Relaxed structures: F-43m ErNiSb(110) on P63/mmc MoTe2(0001)

4 cells of ErNiSb(110) on 10 of MoTe2(0001), with [001] along [1-100]; the film is strained by +0.3% and −1.8% in the plane and +0.5% along its normal. The learned potential PET-MAD placed the film on the substrate, for up to three pairs of terminations. DFT then relaxed up to 6 Å on each side of the interface, with the rest of the substrate held and the rest of the film rigid, and the same atoms of each slab alone.

The interface (40 Er, 40 Mo, 40 Ni, 40 Sb and 80 Te atoms), relaxed in r2SCAN+rVV10:
240
Lattice="0 6.1415 0 -17.7291 0 0 0 0 61.44" pbc="T T F"
Te -15.961 1.024 6.806
Te -12.415 1.024 6.806
Te -8.87 1.024 6.806
Te -5.324 1.024 6.806
Te -1.778 1.024 6.806
Te -14.188 4.094 6.806
Te -10.642 4.094 6.806
Te -7.097 4.094 6.806
Te -3.551 4.094 6.806
Te -0.005 4.094 6.806
Mo -14.19 2.048 8.595
Mo -10.644 2.048 8.595
Mo -7.099 2.048 8.595
Mo -3.553 2.048 8.595
Mo -0.007 2.048 8.595
Mo -15.963 5.119 8.595
Mo -12.417 5.119 8.595
Mo -8.871 5.119 8.595
Mo -5.326 5.119 8.595
Mo -1.78 5.119 8.595
Te -15.962 1.024 10.389
Te -12.416 1.024 10.389
Te -8.87 1.024 10.389
Te -5.325 1.024 10.389
Te -1.779 1.024 10.389
Te -14.189 4.094 10.389
Te -10.643 4.094 10.389
Te -7.098 4.094 10.389
Te -3.552 4.094 10.389
Te -0.006 4.094 10.389
Te -14.183 2.047 13.867
Te -10.637 2.047 13.867
Te -7.092 2.047 13.867
Te -3.546 2.047 13.867
Te 0 2.047 13.867
Te -15.956 5.118 13.867
Te -12.41 5.118 13.867
Te -8.865 5.118 13.867
Te -5.319 5.118 13.867
Te -1.773 5.118 13.867
Mo -15.956 1.024 15.662
Mo -12.41 1.024 15.662
Mo -8.865 1.024 15.662
Mo -5.319 1.024 15.662
Mo -1.773 1.024 15.662
Mo -14.183 4.094 15.662
Mo -10.637 4.094 15.662
Mo -7.092 4.094 15.662
Mo -3.546 4.094 15.662
Mo 0 4.094 15.662
Te -14.183 2.047 17.458
Te -10.637 2.047 17.458
Te -7.092 2.047 17.458
Te -3.546 2.047 17.458
Te 0 2.047 17.458
Te -15.956 5.118 17.458
Te -12.41 5.118 17.458
Te -8.865 5.118 17.458
Te -5.319 5.118 17.458
Te -1.773 5.118 17.458
Te -15.956 1.024 20.987
Te -12.41 1.024 20.987
Te -8.865 1.024 20.987
Te -5.319 1.024 20.987
Te -1.773 1.024 20.987
Te -14.183 4.094 20.987
Te -10.637 4.094 20.987
Te -7.092 4.094 20.987
Te -3.546 4.094 20.987
Te 0 4.094 20.987
Mo -14.183 2.047 22.782
Mo -10.637 2.047 22.782
Mo -7.092 2.047 22.782
Mo -3.546 2.047 22.782
Mo 0 2.047 22.782
Mo -15.956 5.118 22.782
Mo -12.41 5.118 22.782
Mo -8.865 5.118 22.782
Mo -5.319 5.118 22.782
Mo -1.773 5.118 22.782
Te -15.956 1.024 24.577
Te -12.41 1.024 24.577
Te -8.865 1.024 24.577
Te -5.319 1.024 24.577
Te -1.773 1.024 24.577
Te -14.183 4.094 24.577
Te -10.637 4.094 24.577
Te -7.092 4.094 24.577
Te -3.546 4.094 24.577
Te 0 4.094 24.577
Te -5.311 5.096 27.943
Te -7.118 2.083 28
Te -3.504 2.083 28
Te -17.676 2.114 28.072
Te -14.174 2.084 28.124
Te -10.673 2.114 28.072
Te -8.91 5.12 28.059
Te -1.711 5.121 28.06
Te -15.906 5.186 28.289
Te -12.442 5.186 28.288
Mo -5.31 0.979 29.706
Mo -8.892 1.054 29.8
Mo -1.727 1.055 29.8
Mo -7.053 4.151 29.814
Mo -3.568 4.152 29.814
Mo -12.386 1.249 29.989
Mo -15.963 1.25 29.988
Mo -14.174 3.952 30.039
Mo -10.559 4.058 29.958
Mo -0.061 4.057 29.957
Te -7.019 2.028 31.497
Te -3.601 2.028 31.497
Te -15.974 5.196 31.643
Te -12.375 5.195 31.644
Te -8.787 5.196 31.638
Te -5.311 5.177 31.633
Te -1.833 5.196 31.637
Te -10.441 2.051 31.824
Te -0.178 2.05 31.824
Te -14.174 2.024 31.94
Er -16.348 0.464 34.332
Er -11.999 0.465 34.332
Er -7.561 0.496 34.316
Er -3.057 0.496 34.315
Ni -14.174 2.1 34.445
Ni -9.806 2.123 34.37
Ni -0.813 2.123 34.372
Ni -5.309 2.147 34.612
Sb -7.521 3.572 34.565
Sb -3.097 3.572 34.565
Sb -16.362 3.544 34.66
Sb -11.986 3.544 34.66
Sb -5.309 0.546 36.597
Sb -14.174 0.587 36.626
Sb -9.755 0.579 36.584
Sb -0.863 0.579 36.584
Er -9.733 3.65 36.667
Er -5.309 3.641 36.688
Er -14.174 3.67 36.726
Er -0.884 3.65 36.667
Ni -16.39 5.243 36.694
Ni -11.957 5.243 36.694
Ni -7.534 5.239 36.656
Ni -3.084 5.239 36.656
Er -7.526 0.616 38.848
Er -3.091 0.616 38.848
Er -16.393 0.623 38.865
Er -11.953 0.623 38.865
Ni -14.173 2.13 38.889
Ni -9.74 2.134 38.871
Ni -5.309 2.124 38.885
Ni -0.877 2.134 38.871
Sb -16.399 3.69 38.896
Sb -11.947 3.691 38.896
Sb -7.529 3.686 38.888
Sb -3.089 3.686 38.888
Sb -14.173 0.608 41.084
Sb -9.741 0.608 41.084
Sb -5.309 0.608 41.084
Sb -0.876 0.608 41.084
Er -14.173 3.679 41.084
Er -9.741 3.679 41.084
Er -5.309 3.679 41.084
Er -0.876 3.679 41.084
Ni -16.389 5.215 41.084
Ni -11.957 5.215 41.084
Ni -7.525 5.215 41.084
Ni -3.092 5.215 41.084
Er -16.389 0.608 43.306
Er -11.957 0.608 43.306
Er -7.525 0.608 43.306
Er -3.092 0.608 43.306
Ni -14.173 2.144 43.306
Ni -9.741 2.144 43.306
Ni -5.309 2.144 43.306
Ni -0.876 2.144 43.306
Sb -16.389 3.679 43.306
Sb -11.957 3.679 43.306
Sb -7.525 3.679 43.306
Sb -3.092 3.679 43.306
Sb -14.173 0.608 45.527
Sb -9.741 0.608 45.527
Sb -5.309 0.608 45.527
Sb -0.876 0.608 45.527
Er -14.173 3.679 45.527
Er -9.741 3.679 45.527
Er -5.309 3.679 45.527
Er -0.876 3.679 45.527
Ni -16.389 5.215 45.527
Ni -11.957 5.215 45.527
Ni -7.525 5.215 45.527
Ni -3.092 5.215 45.527
Er -16.389 0.608 47.749
Er -11.957 0.608 47.749
Er -7.525 0.608 47.749
Er -3.092 0.608 47.749
Ni -14.173 2.144 47.749
Ni -9.741 2.144 47.749
Ni -5.309 2.144 47.749
Ni -0.876 2.144 47.749
Sb -16.389 3.679 47.749
Sb -11.957 3.679 47.749
Sb -7.525 3.679 47.749
Sb -3.092 3.679 47.749
Sb -14.173 0.608 49.971
Sb -9.741 0.608 49.971
Sb -5.309 0.608 49.971
Sb -0.876 0.608 49.971
Er -14.173 3.679 49.971
Er -9.741 3.679 49.971
Er -5.309 3.679 49.971
Er -0.876 3.679 49.971
Ni -16.389 5.215 49.971
Ni -11.957 5.215 49.971
Ni -7.525 5.215 49.971
Ni -3.092 5.215 49.971
Er -16.389 0.607 52.215
Er -11.957 0.607 52.215
Er -7.525 0.607 52.215
Er -3.092 0.607 52.215
Ni -14.174 2.171 52.221
Ni -9.741 2.171 52.221
Ni -5.309 2.171 52.221
Ni -0.877 2.171 52.221
Sb -16.391 3.669 52.241
Sb -11.959 3.669 52.241
Sb -7.527 3.669 52.241
Sb -3.094 3.669 52.241
Ni -16.392 5.296 54.308
Ni -11.96 5.296 54.308
Ni -7.528 5.296 54.308
Ni -3.096 5.296 54.308
Er -14.176 3.63 54.496
Er -9.744 3.63 54.496
Er -5.311 3.63 54.496
Er -0.879 3.63 54.496
Sb -14.173 0.556 54.551
Sb -9.741 0.556 54.551
Sb -5.309 0.556 54.551
Sb -0.876 0.556 54.551

The strained slab of F-43m ErNiSb(110) alone (40 Er, 40 Ni and 40 Sb atoms), relaxed in r2SCAN+rVV10:
120
Lattice="0 6.1415 0 -17.7291 0 0 0 0 33.6" pbc="T T F"
Sb -16.386 3.691 6.726
Sb -11.953 3.691 6.725
Sb -7.521 3.691 6.725
Sb -3.089 3.691 6.726
Er -16.386 0.624 6.861
Er -11.953 0.624 6.861
Er -7.521 0.624 6.861
Er -3.089 0.624 6.861
Ni -14.169 2.2 7.019
Ni -9.737 2.2 7.019
Ni -5.305 2.2 7.019
Ni -0.873 2.199 7.019
Sb -14.169 0.605 9.039
Sb -9.737 0.605 9.039
Sb -5.305 0.605 9.039
Sb -0.873 0.605 9.039
Er -14.169 3.69 9.03
Er -9.737 3.69 9.03
Er -5.305 3.69 9.03
Er -0.873 3.69 9.03
Ni -16.386 5.287 9.054
Ni -11.953 5.287 9.054
Ni -7.521 5.287 9.054
Ni -3.089 5.287 9.054
Er -16.385 0.633 11.261
Er -11.953 0.633 11.261
Er -7.521 0.633 11.261
Er -3.089 0.633 11.261
Ni -14.169 2.156 11.269
Ni -9.737 2.156 11.269
Ni -5.305 2.156 11.269
Ni -0.872 2.156 11.269
Sb -16.385 3.701 11.262
Sb -11.953 3.701 11.262
Sb -7.521 3.701 11.262
Sb -3.088 3.701 11.262
Sb -14.169 0.625 13.477
Sb -9.737 0.625 13.477
Sb -5.305 0.625 13.477
Sb -0.872 0.625 13.477
Er -14.169 3.695 13.477
Er -9.737 3.695 13.477
Er -5.305 3.695 13.477
Er -0.872 3.695 13.477
Ni -16.385 5.231 13.477
Ni -11.953 5.231 13.477
Ni -7.521 5.231 13.477
Ni -3.088 5.231 13.477
Er -16.385 0.625 15.699
Er -11.953 0.625 15.699
Er -7.521 0.625 15.699
Er -3.088 0.625 15.699
Ni -14.169 2.16 15.699
Ni -9.737 2.16 15.699
Ni -5.305 2.16 15.699
Ni -0.872 2.16 15.699
Sb -16.385 3.695 15.699
Sb -11.953 3.695 15.699
Sb -7.521 3.695 15.699
Sb -3.088 3.695 15.699
Sb -14.169 0.625 17.921
Sb -9.737 0.625 17.921
Sb -5.305 0.625 17.921
Sb -0.872 0.625 17.921
Er -14.169 3.695 17.921
Er -9.737 3.695 17.921
Er -5.305 3.695 17.921
Er -0.872 3.695 17.921
Ni -16.385 5.231 17.921
Ni -11.953 5.231 17.921
Ni -7.521 5.231 17.921
Ni -3.088 5.231 17.921
Er -16.385 0.625 20.142
Er -11.953 0.625 20.142
Er -7.521 0.625 20.142
Er -3.088 0.625 20.142
Ni -14.169 2.16 20.142
Ni -9.737 2.16 20.142
Ni -5.305 2.16 20.142
Ni -0.872 2.16 20.142
Sb -16.385 3.695 20.142
Sb -11.953 3.695 20.142
Sb -7.521 3.695 20.142
Sb -3.088 3.695 20.142
Sb -14.169 0.625 22.364
Sb -9.737 0.625 22.364
Sb -5.305 0.625 22.364
Sb -0.872 0.625 22.364
Er -14.169 3.695 22.364
Er -9.737 3.695 22.364
Er -5.305 3.695 22.364
Er -0.872 3.695 22.364
Ni -16.385 5.231 22.364
Ni -11.953 5.231 22.364
Ni -7.521 5.231 22.364
Ni -3.088 5.231 22.364
Er -16.385 0.623 24.609
Er -11.953 0.623 24.609
Er -7.521 0.623 24.609
Er -3.088 0.623 24.609
Ni -14.17 2.187 24.614
Ni -9.737 2.187 24.614
Ni -5.305 2.187 24.614
Ni -0.873 2.187 24.614
Sb -16.387 3.685 24.634
Sb -11.955 3.685 24.634
Sb -7.523 3.685 24.634
Sb -3.09 3.685 24.634
Ni -16.389 5.312 26.702
Ni -11.956 5.312 26.702
Ni -7.524 5.312 26.702
Ni -3.092 5.312 26.702
Sb -14.169 0.573 26.944
Sb -9.737 0.573 26.944
Sb -5.305 0.573 26.944
Sb -0.873 0.573 26.944
Er -14.172 3.646 26.889
Er -9.74 3.646 26.889
Er -5.308 3.646 26.889
Er -0.875 3.646 26.889
